Relaxed structures from a DFT study of an N vacancy near the interface of Si3N4 on the polar faces of GaN

They can include metastable forms and reference structures, such as a clean host or a free molecule. Learned potentials proposed many of the starting structures, and made any amorphous part.

A periodic cell (Ga75H21N145Si50, net moment 1 μB), relaxed in HSE06:
291
Lattice="11.4786 0 0 -0.4415 11.4701 0 -0.2932 -0.2245 23.9293" pbc="T T T"
H 7.234 10.327 0.019
N 10.173 1.259 0.447
N 0.042 6.645 0.535
N 9.194 4.438 0.67
N 1.7 0.45 0.85
N 7.008 1.984 0.81
N 3.858 2.737 0.834
N 0.775 3.585 0.834
N 6.148 5.002 0.754
N 2.179 8.875 0.838
N 10.552 9.655 0.789
N 4.329 11.111 0.785
N 3.066 5.793 0.876
N 8.317 7.379 0.917
N 5.275 8.096 0.897
N 7.43 10.421 1.004
Ga 8.749 2.526 1.255
Ga 10.146 7.86 1.35
Ga 9.242 10.988 1.317
Ga 0.419 1.698 1.363
Ga 5.707 3.193 1.409
Ga 10.961 4.892 1.414
Ga 4.763 6.278 1.416
Ga 1.792 7.046 1.368
Ga 0.852 10.201 1.395
Ga 6.55 0.292 1.463
Ga 3.389 0.922 1.451
Ga 2.596 4.101 1.467
Ga 7.857 5.585 1.458
Ga 3.929 9.357 1.495
Ga 7.011 8.634 1.558
N 0.36 1.751 3.336
N 8.803 2.518 3.268
N 10.971 4.842 3.334
N 10.11 7.856 3.31
N 9.224 10.948 3.295
N 6.541 0.207 3.408
N 3.481 0.958 3.401
N 5.66 3.272 3.367
N 2.574 4.01 3.407
N 7.88 5.561 3.376
N 4.82 6.326 3.384
N 1.694 7.099 3.351
N 3.915 9.375 3.413
N 0.819 10.133 3.364
N 7.008 8.622 3.461
Ga 1.687 0.46 3.988
Ga 10.095 1.246 3.992
Ga 7.018 2.008 3.963
Ga 3.907 2.743 4.028
Ga 0.806 3.518 3.998
Ga 9.215 4.278 3.984
Ga 6.107 5.039 4.021
Ga 3.027 5.815 3.982
Ga -0.05 6.61 4.019
Ga 8.355 7.345 4.021
Ga 2.125 8.871 4.023
Ga 10.533 9.656 3.978
Ga 7.461 10.436 4.013
Ga 5.234 8.093 4.059
Ga 4.349 11.167 4.059
N 7.006 1.987 5.931
N 9.212 4.274 5.933
N 3.018 5.806 5.946
N 10.523 9.647 5.935
N 1.684 0.457 5.959
N 10.089 1.222 5.952
N 3.901 2.742 5.976
N 0.805 3.51 5.951
N 6.113 5.032 5.96
N -0.071 6.584 5.964
N 8.339 7.345 5.96
N 5.224 8.097 5.991
N 2.126 8.875 5.969
N 7.451 10.414 5.96
N 4.341 11.16 5.999
Ga 6.558 0.208 6.605
Ga 3.442 0.964 6.622
Ga 0.373 1.729 6.624
Ga 8.761 2.489 6.59
Ga 5.671 3.241 6.594
Ga 2.574 4.022 6.597
Ga 10.976 4.787 6.592
Ga 7.881 5.551 6.566
Ga 4.781 6.299 6.598
Ga 1.708 7.085 6.596
Ga 10.098 7.88 6.607
Ga 7 8.626 6.584
Ga 3.889 9.371 6.614
Ga 0.801 10.149 6.622
Ga 9.211 10.911 6.616
N 8.751 2.481 8.54
N 5.659 3.225 8.543
N 10.982 4.78 8.541
N 7.87 5.553 8.502
N 4.779 6.279 8.543
N 1.707 7.081 8.538
N 6.985 8.621 8.526
N 6.54 0.185 8.562
N 3.435 0.956 8.574
N 0.375 1.716 8.592
N 2.569 4.008 8.553
N 10.097 7.899 8.556
N 3.877 9.349 8.552
N 0.798 10.136 8.59
N 9.202 10.9 8.571
Ga 9.194 4.282 9.127
Ga -0.067 6.591 9.136
Ga 8.321 7.343 9.121
Ga 5.219 8.073 9.139
Ga 10.076 1.209 9.214
Ga 6.985 1.966 9.196
Ga 3.888 2.737 9.216
Ga 0.824 3.499 9.235
Ga 6.116 5.004 9.156
Ga 3.004 5.788 9.194
Ga 2.117 8.855 9.224
Ga 7.436 10.392 9.21
Ga 4.311 11.133 9.18
Ga 1.693 0.429 9.276
Ga 10.525 9.678 9.304
N 9.183 4.309 11.049
N 8.322 7.352 11.036
N 10.054 1.212 11.146
N 6.122 4.962 11.107
N 2.993 5.78 11.138
N -0.077 6.613 11.056
N 5.218 8.028 11.074
N 4.262 11.078 11.111
N 1.694 0.398 11.246
N 6.981 1.943 11.163
N 3.881 2.734 11.169
N 0.818 3.505 11.227
N 2.119 8.824 11.189
N 7.411 10.379 11.17
N 10.519 9.73 11.333
Ga 10.945 4.837 11.634
Ga 6.459 0.14 11.738
Ga 8.768 2.528 11.713
Ga 7.858 5.588 11.702
Ga 4.782 6.23 11.702
Ga 10.07 7.884 11.717
Ga 6.973 8.573 11.687
Ga 3.91 9.271 11.743
Ga 0.338 1.686 11.844
Ga 5.651 3.19 11.775
Ga 1.665 7.031 11.798
Ga 3.459 0.937 11.862
Ga 2.59 4.028 11.914
Ga 0.882 10.089 12.006
Ga 9.087 11.001 11.993
H 3.607 1.061 13.442
H 0.26 1.485 13.393
N 6.038 -0.019 13.566
N 8.976 2.899 13.563
N 10.787 5.147 13.568
N 8.069 5.715 13.619
N 4.985 6.071 13.603
N 9.97 7.768 13.618
N 6.943 8.229 13.57
N 1.394 7.08 13.718
N 4.013 8.658 13.746
N 2.931 4.241 13.796
N 8.967 -0.008 13.882
N 5.555 3.098 13.88
H -0.028 4.481 13.988
N 1.455 9.746 14.035
H 6.525 3.352 14.101
Si 9.147 4.518 14.076
Si 8.358 7.361 14.1
H 4.228 9.592 14.129
Si -0.228 6.778 14.205
Si 5.456 7.583 14.187
Si 4.532 4.612 14.348
H 0.451 2.579 14.487
Si 2.344 8.297 14.486
Si 5.627 1.307 14.613
Si 6.966 11.158 14.572
Si 8.865 1.6 14.672
N 0.545 3.341 15.163
N 7.261 1.343 15.296
Si 2.157 3.876 15.264
H 9.751 10.366 15.269
Si 0.811 10.443 15.387
N 1.449 0.641 15.651
N 9.207 4.287 15.745
N 3.313 2.687 15.85
N 8.412 7.817 15.802
N 4.64 0.447 15.927
N 10.101 1.767 15.949
N -0.391 6.721 15.949
N 5.66 7.637 15.904
N 6.564 10.159 15.905
N 10.558 10.519 15.872
N 4.679 4.786 16.078
Si 10.607 3.406 16.173
N 2.776 8.037 16.179
Si 2.988 1.126 16.308
H 9.063 5.082 16.347
Si -0.144 0.722 16.439
N 1.946 5.232 16.392
Si 7.007 8.582 16.417
Si 9.81 7.569 16.739
Si 4.343 7.933 16.892
Si 5.268 10.852 16.914
H 6.4 2.03 17.036
Si 4.502 3.297 16.965
N 1.111 9.828 17.002
Si 0.495 5.744 17.129
Si 3.442 5.373 17.194
N 4.205 9.576 17.539
N 11.059 4.228 17.596
Si -0.495 9.943 17.635
N 5.679 2.334 17.699
Si 2.467 9.125 17.654
H 6.835 6.11 17.835
N 2.58 1.333 17.96
N -0.16 0.256 18.104
N 9.429 6.557 18.059
N 4.044 6.695 18.089
N 7.112 8.782 18.136
N 6.87 0.111 18.172
N 3.493 3.985 18.193
H 2.031 0.603 18.388
N 0.623 6.849 18.516
H 8.787 2.185 18.642
Si 7.966 6.063 18.774
Si 2.673 2.726 18.948
Si 7.401 10.365 18.884
Si 10.087 3.939 19.047
Si 5.937 1.285 19.135
N 9.666 2.256 19.146
N 8.386 4.493 19.307
Si 10.611 6.605 19.323
N 2.074 8.883 19.422
Si 10.362 0.734 19.48
N 9 10.695 19.566
Si 6.523 8.145 19.709
Si 4.284 6.295 19.804
Si 10.293 9.471 19.85
N 5.008 -0.042 19.962
N 1.296 3.044 19.967
N 10.97 5.061 20.029
Si 1.603 7.282 19.959
N 3.817 2.324 20.138
N 5.442 4.936 20.156
N 2.562 5.867 20.245
N 7.558 6.91 20.238
N 6.421 2.521 20.325
N 4.915 7.94 20.253
N 9.964 7.876 20.259
N 6.661 9.766 20.316
Si 7.132 4.093 20.406
N 2.169 0.334 20.527
Si 1.14 4.679 20.605
Si 4.919 3.392 20.741
Si 1.764 10.088 20.707
Si 3.805 0.764 20.805
Si 4.825 9.771 20.813
N 0.043 9.906 21.022
Si 1.156 1.623 21.067
N 11.008 0.975 21.165
Si 8.758 7.436 21.437
H -0.259 10.756 21.498
N 0.727 7.352 21.564
H 0.249 8.257 21.592
N 3.204 9.904 21.718
Si 7.311 10.133 21.905
N 8.389 0.326 22.144
N 7.385 4.337 22.148
N 0.78 4.838 22.308
N 9.573 6.067 22.33
N 8.278 8.801 22.296
N 4.548 3.656 22.402
N 5.587 10.182 22.405
H 7.582 0.855 22.489
N 4.112 0.964 22.479
Si 9.819 1.299 22.524
N 1.703 2.327 22.542
N 10.136 3.068 22.523
H 5.511 6.141 22.557
Si -0.148 6.245 22.644
Si 8.985 4.435 22.824
Si 5.81 4.744 22.933
Si 3.457 2.431 23.043
Si 0.398 3.37 23.044
Si 4.11 10.862 22.973
H 1.944 8.652 23.749
H 10.192 9.413 23.699
H 7.978 7.297 23.836
H 5.018 7.921 23.809

A periodic cell (Ga75H21N145Si50, net moment 1 μB), relaxed in HSE06:
291
Lattice="11.4786 0 0 -0.4415 11.4701 0 -0.2932 -0.2245 23.9293" pbc="T T T"
N 10.181 1.267 0.431
N 0.052 6.639 0.541
N 9.197 4.442 0.675
N 1.707 0.441 0.841
N 7.02 1.977 0.798
N 3.865 2.731 0.829
N 0.784 3.584 0.836
N 6.156 4.996 0.753
N 2.186 8.87 0.84
N 10.561 9.649 0.786
N 4.348 11.104 0.779
N 3.073 5.787 0.873
N 8.328 7.371 0.899
N 5.278 8.088 0.886
N 7.45 10.408 0.958
Ga 8.758 2.523 1.258
Ga 9.255 10.993 1.305
Ga 3.397 0.916 1.445
Ga 0.429 1.695 1.358
Ga 5.714 3.183 1.405
Ga 10.969 4.886 1.42
Ga 4.768 6.268 1.418
Ga 1.804 7.041 1.375
Ga 10.164 7.853 1.355
Ga 0.864 10.196 1.404
Ga 6.567 0.284 1.459
Ga 2.606 4.095 1.47
Ga 7.858 5.572 1.475
Ga 7.012 8.63 1.538
Ga 3.934 9.353 1.493
N 0.366 1.746 3.33
N 8.809 2.515 3.265
N 10.976 4.839 3.336
N 10.113 7.852 3.306
N 9.229 10.946 3.28
N 6.551 0.2 3.398
N 3.487 0.952 3.394
N 5.667 3.265 3.362
N 2.581 4.006 3.407
N 7.884 5.557 3.383
N 4.826 6.321 3.383
N 1.7 7.095 3.353
N 7.016 8.618 3.438
N 3.921 9.37 3.407
N 0.825 10.129 3.366
Ga 1.694 0.457 3.991
Ga 10.101 1.242 3.991
Ga 7.024 2.002 3.965
Ga 3.913 2.737 4.029
Ga 0.812 3.513 4
Ga 9.222 4.274 3.99
Ga 6.109 5.032 4.026
Ga 3.032 5.81 3.988
Ga -0.044 6.606 4.023
Ga 8.359 7.342 4.023
Ga 2.132 8.866 4.027
Ga 10.538 9.655 3.978
Ga 7.469 10.429 4.009
Ga 5.241 8.088 4.056
Ga 4.356 11.162 4.056
N 10.091 1.218 5.947
N 7.008 1.983 5.928
N 0.808 3.507 5.95
N 9.214 4.271 5.934
N 3.021 5.803 5.946
N 10.524 9.645 5.93
N 1.687 0.454 5.957
N 3.904 2.739 5.973
N 6.114 5.028 5.96
N -0.069 6.582 5.963
N 8.341 7.343 5.957
N 5.229 8.094 5.985
N 2.129 8.873 5.969
N 7.455 10.409 5.953
N 4.345 11.156 5.994
Ga 6.561 0.203 6.606
Ga 3.446 0.96 6.624
Ga 0.376 1.726 6.628
Ga 8.763 2.485 6.593
Ga 5.674 3.237 6.598
Ga 2.576 4.018 6.601
Ga 10.978 4.785 6.596
Ga 7.882 5.549 6.57
Ga 4.783 6.297 6.602
Ga 1.71 7.083 6.6
Ga 10.1 7.878 6.611
Ga 7.002 8.624 6.588
Ga 3.893 9.368 6.616
Ga 0.803 10.147 6.625
Ga 9.213 10.908 6.62
N 8.75 2.479 8.538
N 5.659 3.223 8.543
N 10.981 4.779 8.541
N 7.87 5.552 8.501
N 4.779 6.278 8.543
N 1.706 7.08 8.538
N 6.984 8.62 8.525
N 6.54 0.183 8.56
N 3.435 0.953 8.572
N 0.374 1.715 8.591
N 2.569 4.006 8.553
N 10.095 7.898 8.555
N 3.878 9.347 8.55
N 0.796 10.134 8.588
N 9.201 10.898 8.571
Ga 9.194 4.281 9.132
Ga -0.068 6.591 9.142
Ga 8.32 7.342 9.127
Ga 5.219 8.072 9.145
Ga 10.074 1.208 9.219
Ga 6.985 1.964 9.201
Ga 3.888 2.735 9.219
Ga 0.823 3.498 9.24
Ga 6.116 5.004 9.162
Ga 3.003 5.787 9.198
Ga 2.116 8.854 9.23
Ga 7.435 10.39 9.215
Ga 4.31 11.131 9.184
Ga 1.692 0.426 9.281
Ga 10.525 9.678 9.312
N 9.18 4.309 11.05
N 8.318 7.353 11.037
N 10.048 1.214 11.148
N 6.12 4.962 11.11
N 2.989 5.781 11.139
N -0.082 6.614 11.057
N 5.214 8.028 11.077
N 4.259 11.077 11.112
N 1.69 0.397 11.246
N 6.977 1.942 11.164
N 3.879 2.733 11.168
N 0.814 3.505 11.228
N 2.115 8.824 11.19
N 7.406 10.378 11.172
N 10.515 9.732 11.335
Ga 10.941 4.838 11.642
Ga 6.455 0.14 11.744
Ga 8.764 2.531 11.721
Ga 7.856 5.591 11.712
Ga 4.779 6.231 11.707
Ga 10.065 7.884 11.727
Ga 6.97 8.571 11.698
Ga 0.335 1.684 11.848
Ga 5.648 3.19 11.779
Ga 1.659 7.032 11.805
Ga 3.905 9.27 11.751
Ga 3.454 0.936 11.864
Ga 2.587 4.027 11.916
Ga 0.88 10.087 12.024
Ga 9.081 11.003 11.998
H 3.599 1.067 13.442
H 0.255 1.479 13.395
N 6.023 -0.017 13.568
N 8.958 2.907 13.569
N 10.781 5.149 13.569
N 8.064 5.719 13.624
N 4.978 6.073 13.607
N 9.963 7.77 13.621
N 6.936 8.229 13.579
N 1.386 7.084 13.718
N 4.004 8.662 13.748
N 2.932 4.235 13.794
N 8.945 0.003 13.873
N 5.551 3.1 13.88
H -0.036 4.482 13.993
N 1.445 9.755 14.031
H 6.521 3.349 14.102
Si 9.142 4.524 14.085
Si 8.356 7.363 14.123
H 4.219 9.595 14.13
Si -0.236 6.782 14.22
Si 5.447 7.587 14.194
Si 4.53 4.613 14.349
H 0.447 2.572 14.497
Si 2.329 8.307 14.488
Si 5.614 1.308 14.616
Si 6.953 11.162 14.575
Si 8.853 1.606 14.677
N 0.54 3.343 15.16
H 9.748 10.393 15.196
N 7.246 1.346 15.301
Si 2.152 3.873 15.26
Si 0.785 10.447 15.388
N 1.439 0.644 15.659
N 9.21 4.305 15.755
N 8.409 7.814 15.814
N 10.54 10.542 15.816
N 4.625 0.448 15.929
N 10.088 1.776 15.948
N 3.307 2.685 15.855
N 5.642 7.645 15.912
N 6.547 10.159 15.906
N -0.398 6.73 15.952
N 4.679 4.785 16.081
Si 10.604 3.409 16.177
N 2.762 8.048 16.18
Si 2.969 1.125 16.314
H 9.117 5.131 16.328
Si -0.172 0.701 16.436
N 1.951 5.233 16.378
Si 7.006 8.579 16.406
Si 9.851 7.692 16.767
Si 4.322 7.948 16.896
Si 5.245 10.849 16.908
H 6.388 2.028 17.031
Si 4.495 3.298 16.964
N 1.068 9.821 16.996
Si 0.498 5.758 17.104
Si 3.438 5.375 17.189
N 11.069 4.239 17.596
N 4.18 9.583 17.556
Si -0.586 9.842 17.618
N 5.671 2.336 17.699
Si 2.422 9.14 17.657
H 6.831 6.152 17.885
N 2.562 1.329 17.971
N -0.214 0.221 18.09
N 9.443 6.598 18.063
N 4.035 6.698 18.089
N 7.112 8.79 18.132
N 6.861 0.116 18.162
N 3.489 3.987 18.198
H 1.963 0.615 18.363
N 0.672 6.856 18.496
H 8.825 2.209 18.611
Si 8.001 6.087 18.776
Si 2.661 2.728 18.947
Si 7.398 10.378 18.864
Si 10.106 3.961 19.046
Si 5.933 1.287 19.126
N 9.683 2.276 19.153
N 8.396 4.515 19.319
Si 10.653 6.65 19.278
Si 10.365 0.731 19.462
N 2.038 8.907 19.461
N 8.954 10.743 19.647
Si 6.521 8.158 19.688
Si 4.28 6.291 19.796
N 4.999 -0.039 19.962
N 1.285 3.049 19.971
N 10.982 5.102 20.025
Si 1.613 7.289 19.967
N 3.796 2.325 20.151
N 5.447 4.941 20.16
N 4.92 7.939 20.249
N 6.413 2.525 20.317
N 2.572 5.867 20.251
N 7.574 6.947 20.264
N 10.069 7.883 20.274
N 6.634 9.784 20.292
Si 7.132 4.093 20.395
N 2.142 0.317 20.546
Si 1.142 4.69 20.598
Si 9.916 9.535 20.603
Si 4.913 3.393 20.734
Si 3.784 0.756 20.798
Si 4.811 9.77 20.792
Si 1.718 10.077 20.761
Si 1.143 1.626 21.066
N 10.991 0.995 21.166
N 0.017 9.914 21.315
Si 8.846 7.388 21.36
N 0.783 7.345 21.604
H 0.337 8.263 21.674
N 3.217 9.903 21.733
Si 7.315 10.304 21.805
N 8.658 9.109 21.909
H -0.1 10.736 21.898
N 8.349 0.451 22.139
N 7.393 4.339 22.145
N 0.789 4.838 22.308
N 4.554 3.655 22.401
N 9.573 6.093 22.352
N 5.63 10.187 22.391
N 4.116 0.959 22.473
Si 9.827 1.351 22.508
N 1.705 2.325 22.544
N 10.148 3.102 22.528
H 7.567 0.959 22.564
H 5.524 6.141 22.562
Si -0.113 6.251 22.654
Si 8.984 4.438 22.832
Si 5.815 4.738 22.93
Si 3.461 2.428 23.036
Si 0.414 3.378 23.048
Si 4.128 10.864 22.968
H 1.947 8.644 23.75
H 10.253 9.42 23.695
H 8.01 7.138 23.815
H 4.998 7.9 23.798
H 6.923 10.124 23.905

A periodic cell (Ga75H21N145Si50, charge -1), relaxed in HSE06:
291
Lattice="11.4786 0 0 -0.4415 11.4701 0 -0.2932 -0.2245 23.9293" pbc="T T T"
H 7.242 10.334 0.011
N 10.174 1.28 0.46
N 0.043 6.661 0.527
N 9.195 4.462 0.671
N 7.013 2 0.818
N 3.862 2.75 0.837
N 0.779 3.604 0.831
N 6.147 5.018 0.767
N 2.18 8.887 0.83
N 10.552 9.67 0.782
N 4.335 11.118 0.777
N 1.703 0.463 0.857
N 3.068 5.805 0.881
N 8.317 7.393 0.909
N 5.276 8.107 0.895
N 7.433 10.433 0.997
Ga 8.755 2.543 1.248
Ga 10.148 7.871 1.336
Ga 9.243 11.004 1.31
Ga 3.397 0.932 1.44
Ga 0.422 1.716 1.357
Ga 5.708 3.206 1.406
Ga 10.963 4.908 1.405
Ga 4.764 6.29 1.418
Ga 1.789 7.057 1.358
Ga 0.852 10.212 1.384
Ga 6.553 0.302 1.452
Ga 2.597 4.109 1.463
Ga 7.859 5.6 1.456
Ga 7.013 8.647 1.549
Ga 3.93 9.369 1.486
N 0.361 1.758 3.333
N 8.805 2.525 3.267
N 10.972 4.849 3.33
N 1.693 7.104 3.346
N 10.109 7.861 3.303
N 9.224 10.953 3.292
N 6.542 0.211 3.402
N 3.484 0.962 3.395
N 5.661 3.277 3.367
N 2.575 4.015 3.405
N 7.881 5.568 3.376
N 4.82 6.332 3.386
N 3.914 9.379 3.406
N 0.819 10.137 3.357
N 7.008 8.628 3.454
Ga 1.689 0.464 3.977
Ga 10.096 1.251 3.985
Ga 7.019 2.011 3.955
Ga 3.907 2.746 4.022
Ga 0.806 3.524 3.992
Ga 9.217 4.284 3.978
Ga 6.107 5.043 4.018
Ga 3.026 5.82 3.977
Ga -0.05 6.615 4.012
Ga 8.356 7.351 4.015
Ga 2.125 8.875 4.016
Ga 10.533 9.66 3.97
Ga 7.462 10.44 4.006
Ga 5.234 8.099 4.054
Ga 4.35 11.171 4.052
N 10.089 1.217 5.946
N 7.005 1.983 5.925
N 0.805 3.507 5.946
N 9.211 4.27 5.928
N 3.016 5.804 5.941
N 10.522 9.643 5.928
N 1.684 0.452 5.951
N 3.9 2.739 5.97
N 6.111 5.029 5.957
N -0.072 6.581 5.958
N 8.338 7.342 5.955
N 5.223 8.095 5.987
N 2.125 8.872 5.963
N 7.45 10.41 5.955
N 4.34 11.156 5.993
Ga 6.557 0.204 6.601
Ga 3.441 0.96 6.618
Ga 0.373 1.724 6.617
Ga 8.76 2.483 6.583
Ga 5.67 3.237 6.59
Ga 2.573 4.018 6.592
Ga 10.975 4.783 6.587
Ga 7.88 5.547 6.561
Ga 4.779 6.296 6.594
Ga 1.707 7.083 6.592
Ga 10.097 7.876 6.604
Ga 6.999 8.623 6.582
Ga 3.887 9.368 6.61
Ga 0.8 10.145 6.617
Ga 9.211 10.905 6.613
N 8.749 2.465 8.53
N 5.657 3.213 8.537
N 2.569 3.997 8.546
N 10.98 4.767 8.534
N 7.868 5.539 8.494
N 4.776 6.269 8.536
N 1.705 7.072 8.533
N 6.982 8.609 8.522
N 3.873 9.339 8.546
N 6.538 0.174 8.557
N 3.433 0.945 8.568
N 0.373 1.703 8.582
N 10.094 7.887 8.55
N 0.793 10.123 8.582
N 9.2 10.885 8.565
Ga 9.191 4.265 9.119
Ga -0.07 6.578 9.133
Ga 8.319 7.329 9.118
Ga 5.215 8.063 9.136
Ga 10.075 1.194 9.211
Ga 6.984 1.955 9.194
Ga 3.886 2.726 9.216
Ga 0.825 3.484 9.229
Ga 6.113 4.993 9.153
Ga 3.001 5.776 9.191
Ga 2.112 8.846 9.227
Ga 7.434 10.38 9.21
Ga 4.308 11.123 9.178
Ga 1.69 0.414 9.273
Ga 10.523 9.664 9.309
N 9.179 4.278 11.034
N -0.08 6.588 11.048
N 8.319 7.327 11.029
N 10.054 1.185 11.139
N 6.117 4.945 11.1
N 2.988 5.763 11.131
N 5.209 8.014 11.066
N 4.26 11.063 11.106
N 1.688 0.374 11.233
N 6.979 1.927 11.156
N 3.88 2.717 11.166
N 0.819 3.479 11.213
N 2.111 8.812 11.189
N 7.408 10.36 11.166
N 10.514 9.704 11.333
Ga 10.942 4.805 11.621
Ga 6.457 0.126 11.737
Ga 8.771 2.498 11.716
Ga 7.859 5.558 11.698
Ga 4.777 6.215 11.698
Ga 10.066 7.856 11.722
Ga 6.97 8.549 11.682
Ga 3.904 9.258 11.746
Ga 0.338 1.661 11.844
Ga 5.649 3.173 11.78
Ga 1.66 7.016 11.795
Ga 3.449 0.918 11.861
Ga 2.585 4.01 11.917
Ga 0.872 10.073 12.029
Ga 9.086 10.976 12.002
H 3.56 1.028 13.433
H 0.281 1.445 13.39
N 10.792 5.083 13.539
N 6.044 -0.02 13.561
N 9.002 2.847 13.557
N 8.066 5.654 13.608
N 4.967 6.061 13.595
N 9.962 7.703 13.613
N 6.935 8.184 13.55
N 1.384 7.07 13.706
N 3.991 8.661 13.736
N 2.919 4.223 13.796
N 8.983 -0.047 13.883
N 5.559 3.091 13.878
H -0.034 4.412 13.977
H 6.526 3.359 14.098
Si 9.156 4.465 14.074
Si 8.342 7.304 14.096
H 4.212 9.588 14.129
N 1.394 9.748 14.053
Si -0.23 6.705 14.189
Si 5.441 7.573 14.181
Si 4.519 4.602 14.347
Si 2.312 8.298 14.488
Si 5.656 1.302 14.627
H 0.467 2.51 14.55
Si 6.976 11.144 14.565
Si 8.907 1.56 14.694
N 0.542 3.313 15.176
N 7.286 1.324 15.29
Si 2.151 3.85 15.273
Si 0.771 10.461 15.426
H 9.71 10.457 15.401
N 1.452 0.627 15.74
N 9.204 4.224 15.739
N 3.328 2.676 15.844
N 8.386 7.739 15.783
N 4.663 0.452 15.923
N -0.418 6.562 15.9
N 5.653 7.635 15.891
N 6.572 10.14 15.89
N 10.127 1.702 15.966
N 10.515 10.523 16.025
N 4.675 4.791 16.07
Si 10.599 3.341 16.198
N 2.779 8.012 16.162
Si 3.01 1.119 16.34
H 9.045 5.012 16.347
N 1.944 5.201 16.405
Si 7.02 8.561 16.402
Si -0.124 0.708 16.649
Si 9.828 7.502 16.68
Si 4.34 7.932 16.875
Si 5.282 10.851 16.907
H 6.435 2.061 17.046
Si 4.509 3.304 16.96
N 1.077 9.733 16.975
Si 0.472 5.683 17.121
Si 3.44 5.371 17.196
Si -0.552 9.391 17.43
N 4.196 9.58 17.509
N 11.042 4.176 17.619
Si 2.468 9.117 17.644
N 5.697 2.359 17.692
H 6.809 6.135 17.854
N 2.669 1.3 18.005
N 9.419 6.518 18.029
N 4.048 6.701 18.079
N 7.133 8.804 18.118
N 6.855 0.118 18.152
N 3.513 3.988 18.198
N 0.038 0.677 18.29
H 1.849 0.746 18.289
N 0.604 6.875 18.471
Si 7.963 6.094 18.769
Si 7.437 10.405 18.851
Si 2.696 2.721 18.955
Si 5.945 1.311 19.123
Si 10.05 3.955 19.061
N 9.575 2.319 19.301
N 8.37 4.545 19.346
Si 10.588 6.634 19.295
N 2.097 8.888 19.403
Si 10.389 0.829 19.495
N 9.037 10.768 19.469
H 8.616 2.313 19.622
Si 6.543 8.185 19.689
Si 10.351 9.537 19.683
Si 4.279 6.334 19.797
Si 1.587 7.304 19.936
N 5.035 -0.013 19.971
N 1.329 3.068 19.984
N 10.974 5.099 20.013
N 3.846 2.345 20.15
N 5.433 4.974 20.177
N 2.555 5.9 20.227
N 7.563 6.95 20.234
N 9.962 7.942 20.201
N 4.931 7.979 20.23
N 6.444 2.564 20.322
N 6.695 9.804 20.296
Si 7.109 4.168 20.42
N 2.198 0.363 20.566
Si 1.137 4.699 20.589
Si 1.775 10.119 20.672
Si 3.825 0.786 20.812
Si 4.929 3.418 20.753
Si 4.846 9.8 20.798
N 0.06 9.934 20.919
Si 1.163 1.636 21.071
N 11.025 0.98 21.23
Si 8.784 7.498 21.402
H -0.267 10.766 21.415
N 0.714 7.39 21.547
H 0.227 8.293 21.543
N 3.222 9.922 21.7
Si 7.332 10.163 21.89
N 8.403 0.359 22.139
N 7.379 4.382 22.165
N 0.784 4.867 22.299
N 9.577 6.107 22.317
N 8.294 8.836 22.301
N 4.556 3.678 22.415
N 5.607 10.201 22.396
H 7.588 0.889 22.463
N 4.14 0.986 22.49
Si 9.84 1.321 22.531
N 10.138 3.101 22.536
N 1.717 2.354 22.551
H 5.494 6.17 22.581
Si -0.148 6.274 22.619
Si 8.99 4.473 22.818
Si 5.807 4.772 22.945
Si 3.462 2.448 23.041
Si 0.407 3.397 23.035
Si 4.123 10.874 22.957
H 1.943 8.663 23.74
H 10.182 9.428 23.692
H 7.982 7.307 23.826
H 5.019 7.927 23.806
